Relaxed surfaces of TaNb2Ni9 (I4/mmm)

Miller indices refer to the conventional cell with roughly a = 3.6 Å, c = 22.2 Å. A slab's termination, or an adsorbate's site, needn't be the most stable one. Unless it was free, the lattice is the bulk crystal's, which may come from another functional.

A (001) slab (2 Nb, 9 Ni and 1 Ta atoms), relaxed in r2SCAN with the first 4 atoms held:
12
Lattice="3.6033 0 0 0 3.6033 0 0 0 24.1682" pbc="T T F"
Ni 0 0 11.164
Nb 1.802 1.802 11.162
Ni 1.802 0 13.021
Ni 0 1.802 13.021
Nb 0 0 7.405
Ni 1.802 1.802 7.612
Ni 1.802 0 9.295
Ni 0 1.802 9.295
Ta 0 0 14.872
Ni 1.802 1.802 14.942
Ni 1.802 0 16.608
Ni 0 1.802 16.608

A (116) slab (10 Nb, 45 Ni and 5 Ta atoms), relaxed in r2SCAN:
60
Lattice="5.0958 0 0 0 13.498 0 0 0 23.3065" pbc="T T F"
Ni 2.548 0.018 7.447
Ta 0 0.009 7.539
Ni 1.324 2.261 7.515
Ni 3.771 2.261 7.515
Nb 0 4.501 7.499
Ni 2.548 4.52 7.454
Ni 1.325 6.77 7.516
Ni 3.771 6.77 7.516
Nb 0 9.012 7.5
Ni 2.548 9.026 7.457
Ni 1.325 11.281 7.514
Ni 3.771 11.281 7.514
Ni 0 3.059 9.528
Nb 2.548 3.08 9.523
Ni 0 7.564 9.524
Nb 2.548 7.579 9.522
Ni 0 12.054 9.536
Ta 2.548 12.074 9.527
Ni 1.268 0.792 9.577
Ni 3.828 0.792 9.577
Ni 1.264 5.296 9.566
Ni 3.832 5.296 9.566
Ni 1.265 9.801 9.571
Ni 3.831 9.801 9.571
Nb 0 6.113 11.647
Ni 2.548 6.112 11.649
Nb 0 1.613 11.659
Ni 2.548 1.615 11.657
Ni 1.279 3.863 11.653
Ni 3.817 3.863 11.653
Ni 1.279 8.367 11.653
Ni 3.817 8.367 11.653
Ta 0 10.612 11.653
Ni 2.548 10.612 11.653
Ni 1.279 12.857 11.654
Ni 3.817 12.857 11.654
Ni 1.264 2.431 13.74
Ni 3.832 2.431 13.74
Ni 1.268 6.934 13.73
Ni 3.828 6.934 13.73
Ni 1.265 11.424 13.735
Ni 3.831 11.424 13.735
Nb 2.548 0.147 13.784
Ni 0 0.163 13.783
Nb 2.548 4.646 13.784
Ni 0 4.668 13.778
Ni 0 9.17 13.77
Ta 2.548 9.15 13.78
Ni 1.325 0.957 15.79
Ni 3.771 0.957 15.79
Nb 0 3.225 15.808
Ni 1.324 5.466 15.792
Ni 3.771 5.466 15.792
Ta 0 7.718 15.767
Ni 1.325 9.944 15.792
Ni 3.771 9.944 15.792
Nb 0 12.213 15.807
Ni 2.548 12.198 15.85
Ni 2.548 3.207 15.852
Ni 2.548 7.709 15.859

A (118) slab (12 Nb, 54 Ni and 6 Ta atoms), relaxed in r2SCAN with the first 28 atoms held:
72
Lattice="5.0958 0 0 2.5479 15.0877 0 0 0 25.8575" pbc="T T F"
Ni 1.274 5.264 10.892
Ni 3.822 5.264 10.892
Ni 2.548 7.493 11.207
Nb 5.096 7.495 11.209
Ni 3.822 9.723 11.523
Ni 6.37 9.723 11.523
Ni 2.548 11.953 11.838
Nb 5.096 11.951 11.836
Ni 3.822 14.183 12.153
Ni 6.37 14.183 12.153
Ta 2.548 1.319 12.462
Ni 5.096 1.319 12.462
Ni 1.274 3.542 12.771
Ni 3.822 3.542 12.771
Nb 2.548 5.774 13.088
Ni 5.096 5.772 13.086
Ni 3.822 8.002 13.401
Ni 6.37 8.002 13.401
Nb 2.548 10.23 13.715
Ni 5.096 10.232 13.716
Ni 3.822 12.462 14.031
Ni 6.37 12.462 14.031
Ta 2.548 14.685 14.341
Ni 5.096 14.685 14.341
Ni 1.274 1.821 14.65
Ni 3.822 1.821 14.65
Ni 2.548 4.051 14.965
Nb 5.096 4.053 14.967
Nb 5.096 11.01 7.602
Ni 2.548 11.183 7.593
Ni 3.799 13.235 7.847
Ni 6.393 13.235 7.847
Nb 2.548 0.355 8.126
Ni 5.096 0.354 8.103
Ni 1.222 2.565 8.45
Ni 3.874 2.565 8.45
Ni 5.096 4.776 8.685
Ta 2.548 4.754 8.775
Ni 1.22 6.989 9.075
Ni 3.875 6.989 9.075
Nb 2.548 9.203 9.179
Ni 5.096 9.223 9.281
Ni 3.825 11.414 9.696
Ni 6.367 11.414 9.696
Nb 2.548 13.714 9.94
Ni 5.096 13.69 9.941
Ni 1.282 0.812 10.29
Ni 3.814 0.812 10.29
Ni 2.548 3.047 10.56
Ta 5.096 3.073 10.556
Ni 1.287 6.296 15.264
Ni 3.809 6.296 15.264
Ni 2.548 8.502 15.628
Nb 5.096 8.475 15.62
Ni 3.822 10.74 15.87
Ni 6.37 10.74 15.87
Ni 2.548 12.979 16.226
Ta 5.096 12.953 16.26
Ni 1.231 0.104 16.517
Ni 3.864 0.104 16.517
Nb 2.548 2.329 16.796
Ni 5.096 2.333 16.83
Ni 1.225 4.55 17.077
Ni 3.871 4.55 17.077
Nb 2.548 6.773 17.431
Ni 5.096 6.748 17.462
Ni 3.876 8.98 17.726
Ni 6.316 8.98 17.726
Ta 2.548 11.19 17.972
Ni 5.096 11.181 18.102
Ni 3.824 13.315 18.3
Ni 6.367 13.315 18.3

A (114) slab (10 Nb, 45 Ni and 5 Ta atoms), relaxed in r2SCAN with the first 24 atoms held:
60
Lattice="5.0958 0 0 2.5479 12.2367 0 0 0 26.094" pbc="T T F"
Ni 2.548 11.361 10.921
Nb 5.096 11.363 10.922
Ni 3.822 9.143 11.306
Ni 6.37 9.143 11.306
Ni 2.548 6.931 11.695
Ta 5.096 6.931 11.695
Ni 1.274 4.72 12.083
Ni 3.822 4.72 12.083
Ni 2.548 2.501 12.468
Nb 5.096 2.499 12.467
Ni 1.274 0.283 12.853
Ni 3.822 0.283 12.853
Nb 2.548 10.302 13.239
Ni 5.096 10.3 13.238
Ni 3.822 8.082 13.623
Ni 6.37 8.082 13.623
Ta 2.548 5.87 14.011
Ni 5.096 5.87 14.011
Ni 1.274 3.659 14.399
Ni 3.822 3.659 14.399
Nb 2.548 1.438 14.783
Ni 5.096 1.44 14.784
Ni 3.822 11.458 15.169
Ni 6.37 11.458 15.169
Ni 3.818 6.729 7.641
Ni 6.374 6.729 7.641
Ni 2.548 4.597 7.826
Nb 5.096 4.558 7.914
Ni 1.329 2.401 8.296
Ni 3.766 2.401 8.296
Ni 2.548 0.199 8.624
Nb 5.096 0.183 8.657
Ni 3.866 10.247 9.042
Ni 6.326 10.247 9.042
Ni 5.096 8.068 9.278
Ta 2.548 8.016 9.404
Ni 1.263 5.758 9.82
Ni 3.833 5.758 9.82
Ni 5.096 3.527 10.148
Nb 2.548 3.567 10.122
Ni 1.266 1.322 10.566
Ni 3.83 1.322 10.566
Ni 2.548 9.243 15.585
Nb 5.096 9.224 15.592
Ni 3.815 7.034 15.917
Ni 6.377 7.034 15.917
Ni 2.548 4.817 16.333
Ta 5.096 4.777 16.338
Ni 1.279 2.555 16.761
Ni 3.817 2.555 16.761
Ni 2.548 0.311 17.09
Nb 5.096 0.348 17.079
Ni 3.871 10.366 17.435
Ni 6.321 10.366 17.435
Nb 2.548 8.172 17.828
Ni 5.096 8.164 17.876
Ni 3.865 5.94 18.184
Ni 6.327 5.94 18.184
Ta 2.548 3.804 18.473
Ni 5.096 3.828 18.58

A (112) slab (10 Nb, 45 Ni and 5 Ta atoms), relaxed in r2SCAN:
60
Lattice="5.0958 0 0 0 11.4132 0 0 0 26.4927" pbc="T T F"
Ni 0 7.756 7.548
Ni 1.265 2.019 7.639
Ni 3.831 2.019 7.639
Nb 2.548 7.795 7.584
Ni 2.548 0.017 8.241
Ni 1.237 5.762 8.329
Ni 3.859 5.762 8.329
Ta 0 11.391 8.37
Ni 0 3.676 8.967
Nb 2.548 3.649 9.115
Ni 1.288 9.33 9.064
Ni 3.808 9.33 9.064
Nb 0 7.25 9.935
Ni 2.548 7.202 9.922
Ni 1.269 1.502 9.977
Ni 3.827 1.502 9.977
Ta 2.548 10.839 10.715
Ni 1.268 5.139 10.788
Ni 3.828 5.139 10.788
Ni 0 10.827 10.766
Nb 0 3.061 11.53
Ni 2.548 3.062 11.577
Ni 1.278 8.755 11.604
Ni 3.818 8.755 11.604
Ni 1.276 0.948 12.411
Ni 3.82 0.948 12.411
Ni 0 6.676 12.446
Nb 2.548 6.657 12.448
Ni 1.263 4.569 13.246
Ni 3.833 4.569 13.246
Ta 0 10.276 13.246
Ni 2.548 10.276 13.246
Ni 0 2.462 14.046
Nb 2.548 2.48 14.045
Ni 1.276 8.19 14.082
Ni 3.82 8.19 14.082
Ni 1.278 0.383 14.889
Ni 3.818 0.383 14.889
Ni 2.548 6.076 14.916
Nb 0 6.077 14.962
Ni 1.268 3.999 15.705
Ni 3.828 3.999 15.705
Ni 0 9.724 15.727
Ta 2.548 9.713 15.778
Ni 1.269 7.636 16.516
Ni 3.827 7.636 16.516
Nb 0 1.888 16.558
Ni 2.548 1.936 16.57
Nb 2.548 5.489 17.377
Ni 1.288 11.221 17.429
Ni 3.808 11.221 17.429
Ni 0 5.462 17.526
Ta 0 9.16 18.122
Ni 1.237 3.376 18.163
Ni 3.859 3.376 18.163
Ni 2.548 9.121 18.252
Nb 2.548 1.343 18.909
Ni 0 1.381 18.945
Ni 1.265 7.119 18.854
Ni 3.831 7.119 18.854

A (110) slab (10 Nb, 45 Ni and 5 Ta atoms), relaxed in r2SCAN with the first 18 atoms held:
60
Lattice="5.0958 0 0 -2.5479 11.1252 0 0 0 27.6396" pbc="T T F"
Ni 1.274 1.849 12.546
Ni 3.822 1.849 12.546
Ni -1.274 5.563 12.546
Ni 1.274 5.563 12.546
Ni -1.274 9.277 12.546
Ni 1.274 9.277 12.546
Ta 0 0 13.82
Ni 2.548 0 13.82
Ni 0 3.706 13.82
Nb 2.548 3.708 13.82
Nb 0 7.417 13.82
Ni 2.548 7.42 13.82
Ni 1.274 1.849 15.094
Ni 3.822 1.849 15.094
Ni -1.274 5.563 15.094
Ni 1.274 5.563 15.094
Ni -1.274 9.277 15.094
Ni 1.274 9.277 15.094
Ni -1.28 9.282 7.683
Ni 1.28 9.282 7.683
Ni 2.548 7.43 8.691
Ni 0 11.122 8.693
Ta 0 0.001 8.826
Ni 0 3.707 8.804
Nb 2.548 3.712 8.819
Nb 0 7.396 8.793
Ni 1.286 1.865 9.941
Ni 3.81 1.865 9.941
Ni 1.285 5.546 9.946
Ni 3.811 5.546 9.946
Ni -1.271 9.273 10.068
Ni 1.271 9.273 10.068
Ta 2.548 0.025 11.228
Nb 0 3.709 11.24
Ni 2.548 3.706 11.245
Nb 2.548 7.394 11.225
Ni 0 0.012 11.279
Ni 0 7.403 11.269
Nb 0 3.709 16.414
Ni 2.548 3.708 16.356
Ni 0 7.436 16.369
Nb 2.548 7.439 16.411
Ta 0 11.1 16.408
Ni 2.548 11.111 16.362
Ni 1.265 1.835 17.586
Ni 3.831 1.835 17.586
Ni -1.261 5.581 17.587
Ni 1.261 5.581 17.587
Ni -1.273 9.275 17.695
Ni 1.273 9.275 17.695
Ta 2.548 11.109 18.828
Ni 2.548 0.011 18.948
Nb 2.548 3.709 18.866
Ni 2.548 7.397 18.949
Nb 0 7.452 18.862
Ni 0 3.705 19.058
Ni 1.265 1.819 19.989
Ni 3.83 1.819 19.989
Ni -1.27 5.585 19.984
Ni 1.27 5.585 19.984

A (100) slab (12 Nb, 54 Ni and 6 Ta atoms), relaxed in r2SCAN:
72
Lattice="3.6033 0 0 0 22.2503 0 0 0 23.9083" pbc="T T F"
Ni 1.802 0 7.486
Nb 1.802 3.698 7.465
Ni 1.802 7.391 7.469
Ni 0 9.358 7.541
Ta 1.802 11.125 7.502
Ni 0 12.892 7.541
Ni 1.802 14.859 7.469
Nb 1.802 18.552 7.465
Ni 0 1.916 7.577
Ni 0 5.465 7.575
Ni 0 16.785 7.575
Ni 0 20.334 7.577
Ta 0 0 9.205
Ni 0 3.694 9.249
Nb 0 7.411 9.166
Ni 0 11.125 9.242
Nb 0 14.839 9.166
Ni 0 18.556 9.249
Ni 1.802 1.896 9.277
Ni 1.802 5.499 9.268
Ni 1.802 9.319 9.256
Ni 1.802 12.931 9.256
Ni 1.802 16.751 9.268
Ni 1.802 20.354 9.277
Ni 1.802 0 11.044
Ni 1.802 7.414 11.025
Ni 0 9.277 11.041
Ni 0 12.974 11.041
Ni 1.802 14.836 11.025
Ni 0 1.852 11.066
Nb 1.802 3.707 11.097
Ni 0 5.558 11.051
Ta 1.802 11.125 11.077
Ni 0 16.693 11.051
Nb 1.802 18.544 11.097
Ni 0 20.399 11.066
Ta 0 0 12.831
Nb 0 7.418 12.811
Ni 1.802 9.274 12.842
Ni 1.802 12.977 12.842
Nb 0 14.832 12.811
Ni 1.802 1.848 12.868
Ni 0 3.711 12.883
Ni 1.802 5.567 12.857
Ni 0 11.125 12.864
Ni 1.802 16.683 12.857
Ni 0 18.539 12.883
Ni 1.802 20.402 12.868
Ni 0 5.626 14.641
Ni 0 9.229 14.632
Ni 0 13.021 14.632
Ni 0 16.624 14.641
Ni 1.802 0 14.667
Ni 0 1.806 14.653
Nb 1.802 3.714 14.742
Ni 1.802 7.431 14.659
Ta 1.802 11.125 14.703
Ni 1.802 14.819 14.659
Nb 1.802 18.536 14.742
Ni 0 20.444 14.653
Ni 1.802 5.66 16.333
Ni 1.802 9.209 16.331
Ni 1.802 13.041 16.331
Ni 1.802 16.59 16.333
Ta 0 0 16.407
Ni 1.802 1.767 16.367
Ni 0 3.734 16.439
Nb 0 7.427 16.443
Ni 0 11.125 16.422
Nb 0 14.823 16.443
Ni 0 18.516 16.439
Ni 1.802 20.483 16.367
